Relaxed structures: amorphous C80Si20 at 2.038 g/cm³

A learned potential made each cell by melting and quenching, and DFT then relaxed it at 0 K.

A cell of the glass, at a fixed density (C80Si20), relaxed in r2SCAN+rVV10:
100
Lattice="10.745 0 0 0 10.745 0 0 0 10.745" pbc="T T T"
C 8.738 0.025 0.314
Si 4.694 8.022 0.262
C 2.977 1.229 0.469
C 7.54 0.641 0.656
C 0.78 1.889 0.82
C 10.082 4.044 0.813
C 5.236 6.253 0.774
C 4.339 1.132 0.895
C 2.151 9.015 1.048
C 8.869 6.237 1.121
C 1.984 1.427 1.437
C 0.099 2.95 1.464
C 9.475 5.052 1.633
C 3.377 8.546 1.578
Si 9.323 9.748 1.723
C 7.236 0.577 2.112
Si 8.223 7.629 2.192
C 4.75 1.237 2.282
Si 0.861 9.6 2.339
Si 6.051 6.546 2.468
C 2.413 1.756 2.723
C 6.108 1.086 2.808
C 0.581 3.242 2.791
C 8.27 10.728 2.89
C 9.671 4.893 3.085
C 3.769 1.652 3.155
C 0.301 4.521 3.406
C 1.63 2.631 3.454
Si 3.555 8.12 3.471
C 4.923 7.035 3.829
C 8.75 7.818 4.018
C 0.397 8.518 4.046
C 8.796 4.7 4.148
C 1.295 5.184 4.099
C 6.331 1.382 4.194
C 8.388 0.101 4.277
Si 7.138 5.609 4.293
C 9.782 8.78 4.323
C 1.158 9.829 4.291
Si 1.522 6.992 4.394
C 3.996 2.241 4.477
Si 2.573 3.666 4.739
C 0.201 0.076 4.857
C 7.476 0.927 4.92
C 7.887 7.271 4.931
C 9.576 10.147 4.925
C 5.371 2.164 4.967
C 9.222 3.874 5.154
Si 2.853 9.667 5.259
C 0.684 1.22 5.463
Si 5.276 6.262 5.496
Si 2.589 1.311 5.669
C 9.413 2.843 5.909
C 0.091 2.353 6.185
C 5.874 2.576 6.217
C 7.658 7.547 6.344
Si 7.727 1.967 6.445
C 2.429 2.958 6.66
Si 1.427 6.667 6.699
C 6.375 7.19 6.819
Si 9.707 9.605 6.848
C 0.961 3.165 6.915
C 8.761 8.045 7.138
Si 3.612 6.023 7.21
C 5.095 2.691 7.38
Si 1.866 8.819 7.488
C 0.179 5.568 7.624
C 3.553 3.064 7.772
C 0.468 9.881 7.779
C 0.382 4.157 7.884
C 5.812 7.584 8.064
C 8.103 1.537 8.265
C 4.436 7.391 8.285
C 3.799 4.515 8.355
C 9.054 7.334 8.39
Si 8.07 10.219 8.435
C 9.959 6.168 8.453
C 5.676 2.216 8.558
C 9.414 1.382 9.044
C 3.361 2.115 9.018
C 10.641 3.565 9.047
C 6.926 1.767 9.113
C 10.535 2.126 9.256
C 2.539 8.64 9.29
C 3.772 7.987 9.407
C 4.669 1.875 9.452
Si 6.74 8.476 9.484
Si 0.455 10.31 9.545
C 4.322 4.823 9.554
C 8.346 7.463 9.585
C 9.365 0.004 9.733
C 9.674 5.579 9.713
C 2.414 1.637 9.927
C 0.886 1.525 10.103
C 10.157 4.354 10.147
C 6.668 1.302 10.443
C 1.776 9.198 10.377
C 8.869 6.442 10.491
C 5.235 1.353 10.61
C 4.817 5.389 10.597

A cell of the glass, at a fixed density (C80Si20), relaxed in r2SCAN+rVV10:
100
Lattice="10.745 0 0 0 10.745 0 0 0 10.745" pbc="T T T"
C 8.721 9.65 0.027
C 0.798 4.754 0.078
C 9.839 10.559 0.058
Si 4.192 1.351 0.174
C 6.443 8.948 0.433
C 5.517 3.477 0.483
C 3.531 7.746 0.522
C 10.245 2.144 0.752
C 1.317 6.88 0.786
C 10.513 5.187 0.97
C 7.571 9.605 0.952
C 9.881 0.796 1.1
Si 6.314 5.045 1.136
C 2.245 7.847 1.148
C 5.368 2.315 1.223
Si 4.727 8.986 1.197
C 0.014 6.549 1.291
C 9.726 3.015 1.734
C 9.643 4.406 1.724
Si 3.248 0.111 1.917
C 9.813 7.294 2.013
C 9.463 0.767 2.45
C 8.695 6.629 2.484
C 5.679 2.171 2.665
C 7.387 4.451 2.735
C 8.765 5.144 2.734
Si 2.054 8.955 2.676
C 9.223 2.174 2.876
Si 7.474 9.744 2.922
C 6.019 5.146 3.027
Si 10.312 8.695 3.178
Si 7.366 2.656 3.328
Si 4.822 3.758 3.414
C 9.358 10.389 3.414
Si 4.561 8.505 3.452
Si 4.775 0.828 3.606
Si 7.776 7.62 3.746
C 5.761 9.991 3.91
C 9.964 2.517 4.144
C 9.577 5.093 4.081
Si 5.81 6.566 4.245
C 10.259 3.868 4.521
C 9.422 7.725 4.677
C 9.931 0.022 4.827
C 9.84 6.249 4.808
C 10.381 1.426 4.956
C 7.322 2.138 5.132
C 4.744 3.253 5.138
C 4.462 1.816 5.333
C 0.62 4.02 5.415
C 0.081 6.252 5.832
Si 5.767 9.628 5.822
C 10.272 9.886 5.843
C 0.604 1.699 5.92
C 1.244 2.902 5.917
C 1.04 5.253 5.979
C 9.831 8.436 6
C 3.29 1.683 6.214
C 7.623 2.889 6.168
Si 6.07 1.156 6.255
C 4.64 4.178 6.262
C 3.983 9.041 6.284
C 0.22 7.499 6.388
C 2.625 0.55 6.521
C 3.229 4.35 6.546
C 2.36 5.513 6.508
C 3.845 7.641 6.542
C 2.845 9.87 6.509
C 6.612 8.213 6.568
C 2.525 2.978 6.682
Si 5.471 6.809 6.69
C 2.616 6.968 6.672
C 1.491 7.867 6.782
C 1.663 9.248 6.876
C 1.171 0.787 6.966
C 0.482 10.198 7.062
C 7.632 3.503 7.337
C 8.976 8.483 7.262
Si 6.019 4.363 7.462
C 7.657 8.21 7.526
C 2.039 2.69 8.132
C 1.248 1.582 8.246
C 5.827 5.887 8.239
Si 6.734 2.073 8.402
C 9.538 9.073 8.443
C 10.542 9.983 8.428
C 7.457 8.395 9.023
C 2.123 3.587 9.218
C 0.534 1.303 9.441
Si 4.812 3.306 9.485
C 3.253 4.41 9.45
C 8.602 9.022 9.516
C 10.608 0.061 9.596
Si 5.647 6.586 9.853
C 6.414 8.238 9.929
C 1.016 3.575 10.131
C 3.014 5.605 10.193
C 0.298 2.37 10.336
C 3.923 6.656 10.477
C 1.724 5.79 10.71

A cell of the glass, at a fixed density (C80Si20), relaxed in r2SCAN+rVV10:
100
Lattice="10.745 0 0 0 10.745 0 0 0 10.745" pbc="T T T"
C 0.313 6.208 0.323
Si 4.581 0.33 0.449
Si 10.619 8.413 0.529
Si 10.253 4.58 0.559
Si 8.158 3.647 0.682
C 5.773 6.915 0.817
C 4.627 7.697 0.916
C 0.257 10.13 0.917
C 2.339 7.223 1.055
C 1.386 6.218 1.294
Si 10.218 1.723 1.61
C 5.793 5.677 1.577
Si 8.692 7.757 1.584
C 8.402 2.139 1.748
C 3.554 7.216 1.732
C 10.528 0.014 2.05
C 0.436 4.243 2.179
C 4.635 5.255 2.209
Si 6.971 10.557 2.196
Si 7.22 4.839 2.318
C 1.465 5.192 2.318
C 5.062 10.398 2.301
C 7.381 1.65 2.535
C 3.731 6.277 2.832
C 10.692 3.104 2.853
C 3.976 4.248 2.938
C 8.073 9.137 2.914
C 4.027 9.99 2.978
C 2.675 5.174 3.261
Si 8.853 6.164 3.43
C 2.866 9.598 3.427
Si 6.481 3.036 3.533
Si 9.762 9.947 3.492
C 4.61 3.33 3.774
C 1.686 9.237 3.751
C 0.439 8.843 4.034
C 4.369 6.646 4.133
Si 7.378 7.848 4.126
C 10.185 3.009 4.179
C 5.605 7.251 4.408
C 9.747 1.776 4.563
C 9.33 0.582 4.818
C 2.438 5.232 4.868
Si 10.655 7.333 4.903
C 3.924 3.031 4.958
Si 9.392 4.502 5.132
C 3.511 6.328 5.196
C 7.054 3.016 5.347
C 2.751 3.756 5.404
C 1.178 5.857 5.532
C 4.133 1.832 5.736
C 5.722 7.826 5.672
C 5.367 1.131 5.911
C 6.603 1.774 5.864
C 7.024 8.447 5.94
C 7.827 3.984 6.044
Si 7.945 0.514 6.071
C 6.747 9.883 6.061
C 3.493 7.297 6.237
C 5.45 10.434 6.221
C 2.159 2.863 6.347
C 0.019 5.134 6.313
C 4.559 8.201 6.344
C 2.967 1.651 6.486
C 9.816 7.524 6.532
C 4.344 9.584 6.612
C 1.323 6.759 6.706
C 2.342 7.608 7.022
C 10.681 6.479 7.198
C 3.082 9.959 7.177
C 2.566 0.541 7.293
C 1.124 3.015 7.301
Si 8.143 7.614 7.301
C 0.342 4.158 7.37
C 7.687 4.478 7.387
C 2.25 8.891 7.716
C 7.782 5.846 7.812
C 1.556 0.782 8.269
Si 8.195 0.477 8.358
C 1.016 2.08 8.376
C 10.723 4.624 8.647
C 10.663 6.071 8.631
C 1.354 9.168 8.773
C 7.446 4.109 8.88
C 7.672 8.368 9.025
C 7.482 5.551 9.2
C 1.154 10.514 9.199
C 7.619 9.708 9.264
C 7.555 1.623 9.562
C 0.4 2.468 9.591
C 0.443 6.753 9.696
C 7.523 3.043 9.759
C 0.059 3.809 9.756
C 1.042 8.114 9.784
Si 7.258 7.035 10.342
C 0.594 0.212 10.471
Si 3.868 8.951 10.493
Si 6.904 0.138 10.582
C 0.262 1.555 10.654
C 2.207 8.144 10.727

A cell of the glass, at a fixed density (C80Si20), relaxed in r2SCAN+rVV10:
100
Lattice="10.745 0 0 0 10.745 0 0 0 10.745" pbc="T T T"
C 3.362 5.582 0.076
Si 2.908 10.487 0.066
Si 10.721 2.316 0.287
C 0.314 6.126 0.332
Si 7.443 9.065 0.496
Si 10.002 4.547 0.896
Si 7.614 0.545 1.089
Si 4.249 1.357 1.08
C 5.995 1.363 1.12
Si 3.855 6.91 1.259
Si 1.181 0.634 1.531
Si 6.563 2.998 1.6
C 10.141 9.017 1.767
Si 0.795 6.782 2.055
C 3.342 2.483 2.349
C 10.591 10.236 2.316
C 2.456 7.529 2.368
C 8.566 1.429 2.556
C 2.018 2.056 2.625
C 8.134 2.719 2.622
C 5.393 3.986 2.59
C 10.025 7.816 2.624
C 4.072 3.673 2.897
C 5.906 5.318 2.868
C 4.894 6.344 2.871
Si 8.745 4.419 2.966
C 7.281 5.641 3.078
Si 1.187 4.698 3.326
C 7.665 6.965 3.443
C 9.167 7.112 3.446
C 5.274 7.646 3.451
C 1.097 2.698 3.584
C 2.846 8.17 3.556
Si 9.815 0.51 3.671
Si 3.398 5.265 3.718
C 6.647 7.937 3.787
C 4.254 8.562 3.775
C 0.192 1.909 4.309
Si 10.143 5.769 4.466
C 6.898 9.146 4.508
C 4.549 9.739 4.511
C 2.036 8.557 4.678
C 5.893 10.1 4.749
C 8.606 0.051 5.056
C 3.52 10.438 5.226
C 8.11 9.415 5.257
C 2.286 9.781 5.345
C 6.22 0.592 5.397
C 7.594 1.033 5.397
C 0.87 6.438 5.393
C 1 7.915 5.377
C 3.332 5.548 5.616
C 10.428 2.145 5.677
C 7.872 2.403 5.848
C 3.825 0.875 5.944
C 5.167 1.385 5.895
C 9.247 2.779 6.144
C 2.037 5.714 6.094
C 8.496 8.471 6.208
C 5.435 2.714 6.315
C 6.771 3.221 6.316
C 0.384 8.896 6.315
C 1.262 10.077 6.294
C 4.493 4.968 6.384
C 4.312 3.548 6.593
C 5.83 5.529 6.554
C 7.665 7.302 6.613
C 2.799 1.535 6.692
C 6.222 6.944 6.73
C 6.932 4.595 6.759
C 0.361 1.667 6.881
C 9.822 8.341 6.866
C 1.488 0.693 7.037
C 3.017 2.933 6.967
C 8.509 6.417 7.332
C 1.783 5.213 7.433
C 8.089 5.058 7.472
C 9.495 3.103 7.572
C 9.77 7.164 7.622
C 5.521 7.679 7.702
C 2.195 3.859 7.807
C 10.597 2.278 8.014
C 8.816 4.058 8.264
C 1.063 5.857 8.457
C 0.004 6.737 8.656
C 5.164 8.071 8.832
Si 1.347 0.472 9.067
C 1.659 3.51 9.083
C 0.764 2.354 9.263
C 10.372 10.359 9.635
C 9.539 0.612 9.854
Si 8.465 3.564 10.024
C 10.514 7.092 10.038
Si 1.707 5.203 10.103
C 8.942 1.668 10.446
C 5.675 4.487 10.359
C 4.495 4.917 10.45
Si 5.067 8.555 10.578
Si 9.784 8.757 10.6
C 6.822 3.867 10.704

A cell of the glass, at a fixed density (C80Si20), relaxed in r2SCAN+rVV10:
100
Lattice="10.745 0 0 0 10.745 0 0 0 10.745" pbc="T T T"
C 4.313 0.437 0.013
C 5.703 0.597 0.152
C 3.112 1.208 0.425
C 9.933 4.314 0.524
C 9.904 5.714 0.613
Si 8.563 10.262 0.873
C 0.763 2.509 1.049
Si 9.525 7.835 1.046
C 6.463 7.821 1.065
C 10.293 9.536 1.115
C 7.145 4.272 1.191
C 4.112 8.53 1.327
C 0.034 3.664 1.392
C 7.751 8.278 1.554
C 0.764 9.628 1.608
C 2.992 1.782 1.711
Si 6.396 1.359 1.789
C 5.216 7.702 1.829
C 10.199 6.328 1.86
C 1.79 2.421 2.016
C 6.061 4.255 2.035
C 7.115 3.156 2.203
C 3.284 9.151 2.327
C 1.846 9.527 2.389
C 7.861 0.245 2.513
C 0.441 4.255 2.585
C 4.94 4.645 2.669
Si 4.393 1.87 2.941
C 0.06 5.609 2.878
C 1.455 3.339 3.176
Si 4.603 6.424 3.217
Si 7.834 9.175 3.237
C 8.602 1.071 3.555
Si 8.278 2.796 3.682
C 4.42 3.639 3.702
Si 4.047 9.564 4.008
Si 2.682 4.304 4.226
C 9.492 9.13 4.2
C 4.412 0.629 4.313
C 2.71 6.223 4.265
Si 0.659 6.608 4.309
C 10.661 8.391 4.33
Si 1.282 9.613 4.265
Si 6.081 8.883 4.718
C 5.642 6.12 4.803
Si 9.572 0.194 4.897
Si 0.867 2.416 4.88
C 5.228 3.645 4.957
C 0.767 0.503 5.167
C 5.164 1.051 5.385
C 2.733 9.145 5.359
C 5.737 4.881 5.491
C 6.095 7.242 5.475
Si 9.53 3.341 5.64
C 5.441 2.464 5.65
C 2.998 6.549 5.712
C 3.03 7.874 6.124
Si 10.731 5.34 6.271
C 5.915 0.289 6.448
C 6.208 9.673 6.387
C 1.456 0.269 6.536
Si 1.96 4.006 6.459
C 2.476 10.084 6.492
C 6.157 2.509 6.842
C 6.31 4.912 6.802
C 3.138 5.572 6.806
C 6.427 7.335 6.852
Si 9.178 1.244 7.055
C 6.486 1.231 7.316
C 6.553 3.687 7.43
C 6.515 8.707 7.417
C 3.318 8.202 7.478
C 6.529 6.11 7.555
C 3.034 9.555 7.681
C 10.221 6.126 7.823
C 1.166 0.805 7.867
C 3.7 5.908 7.992
C 10.645 1.337 8.245
C 7.598 1.099 8.274
C 3.774 7.251 8.426
C 7.253 3.599 8.632
C 6.642 8.933 8.824
C 3.062 10.311 8.837
C 2.139 0.627 8.918
C 7.95 2.382 8.938
C 6.732 5.985 8.974
C 9.923 6.435 8.988
C 7.187 4.762 9.446
C 10.431 1.871 9.532
C 4.312 7.628 9.711
Si 7.029 10.532 9.678
C 9.108 2.509 9.775
Si 6.198 7.501 9.924
C 3.787 9.997 10.038
C 2.007 1.241 10.211
C 9.734 6.677 10.333
C 0.78 1.884 10.515
C 8.98 3.647 10.541
C 3.961 8.729 10.593
C 7.701 4.371 10.714
